Relaxed structures: Fm-3m Al(110) on Im-3m Nb(110)

4 cells of Al(110) on 6 of Nb(110), with [1-10] along [1-1-1]; the film is strained by +1.4% and +1.4% in the plane and −0.9% along its normal. The learned potential PET-MAD placed the film on the substrate, for up to three pairs of terminations. DFT then relaxed up to 6 Å on each side of the interface, with the rest of the substrate held and the rest of the film rigid, and the same atoms of each slab alone.

The interface (Al36Nb30), relaxed in r2SCAN+rVV10:
66
Lattice="-5.7058 0 0 0 -8.0692 0 0 0 35.84" pbc="T T F"
Nb -3.806 -5.383 6.72
Nb -0.953 -5.383 6.72
Nb -4.757 -2.694 6.72
Nb -1.904 -2.694 6.72
Nb -2.855 -0.004 6.72
Nb -0.003 -0.004 6.72
Nb -4.757 -6.726 8.945
Nb -1.904 -6.726 8.945
Nb -2.855 -4.036 8.945
Nb -0.002 -4.036 8.945
Nb -3.806 -1.346 8.945
Nb -0.953 -1.346 8.945
Nb -3.804 -5.38 11.292
Nb -0.951 -5.38 11.292
Nb -4.755 -2.69 11.292
Nb -1.902 -2.69 11.292
Nb -2.853 0 11.292
Nb 0 0 11.292
Nb -2.864 -4.04 13.535
Nb -0.011 -4.04 13.535
Nb -4.742 -6.745 13.583
Nb -1.889 -6.745 13.583
Nb -3.809 -1.34 13.586
Nb -0.956 -1.34 13.586
Nb -3.837 -5.405 15.826
Nb -0.984 -5.405 15.826
Nb -4.787 -2.709 15.843
Nb -1.935 -2.709 15.843
Nb -5.618 -0.02 15.983
Nb -2.765 -0.02 15.983
Al -5.599 -4.256 18.011
Al -2.746 -4.256 18.011
Al -3.811 -1.546 18.075
Al -0.958 -1.545 18.075
Al -4.182 -6.727 18.168
Al -1.329 -6.727 18.168
Al -5.431 -0.108 20.025
Al -2.579 -0.108 20.025
Al -5.207 -2.762 20.178
Al -2.354 -2.762 20.178
Al -5.313 -5.504 20.678
Al -2.46 -5.504 20.678
Al -3.905 -7.559 22.292
Al -1.052 -7.559 22.292
Al -3.854 -3.607 22.329
Al -1.001 -3.607 22.329
Al -5.299 -5.586 23.716
Al -2.446 -5.586 23.716
Al -5.299 -1.551 23.716
Al -2.446 -1.551 23.716
Al -3.873 -7.605 25.139
Al -1.02 -7.605 25.139
Al -3.873 -3.57 25.139
Al -1.02 -3.57 25.139
Al -5.299 -5.587 26.489
Al -2.446 -5.587 26.489
Al -5.299 -1.552 26.489
Al -2.446 -1.552 26.489
Al -3.876 -7.604 27.956
Al -1.023 -7.604 27.956
Al -3.876 -3.569 27.956
Al -1.023 -3.569 27.956
Al -5.301 -5.589 29.237
Al -2.448 -5.589 29.237
Al -5.301 -1.554 29.237
Al -2.448 -1.554 29.237

The strained slab of Fm-3m Al(110) alone (Al36), relaxed in r2SCAN+rVV10:
36
Lattice="-5.7058 0 0 0 -8.0692 0 0 0 25.6" pbc="T T F"
Al -5.325 -5.679 7.139
Al -2.472 -5.679 7.139
Al -5.325 -1.644 7.139
Al -2.472 -1.644 7.139
Al -3.899 -7.696 8.419
Al -1.046 -7.696 8.419
Al -3.899 -3.661 8.419
Al -1.046 -3.661 8.419
Al -5.326 -5.678 9.91
Al -2.473 -5.678 9.91
Al -5.326 -1.644 9.91
Al -2.473 -1.644 9.91
Al -3.9 -7.695 11.302
Al -1.047 -7.695 11.302
Al -3.9 -3.661 11.302
Al -1.047 -3.661 11.302
Al -5.327 -5.678 12.793
Al -2.474 -5.678 12.793
Al -5.327 -1.643 12.793
Al -2.474 -1.643 12.793
Al -3.9 -7.697 14.215
Al -1.047 -7.697 14.215
Al -3.9 -3.662 14.215
Al -1.047 -3.662 14.215
Al -5.327 -5.679 15.566
Al -2.474 -5.679 15.566
Al -5.327 -1.645 15.566
Al -2.474 -1.645 15.566
Al -3.903 -7.696 17.032
Al -1.05 -7.696 17.032
Al -3.903 -3.662 17.032
Al -1.05 -3.662 17.032
Al -5.328 -5.681 18.314
Al -2.475 -5.681 18.314
Al -5.328 -1.646 18.314
Al -2.475 -1.646 18.314
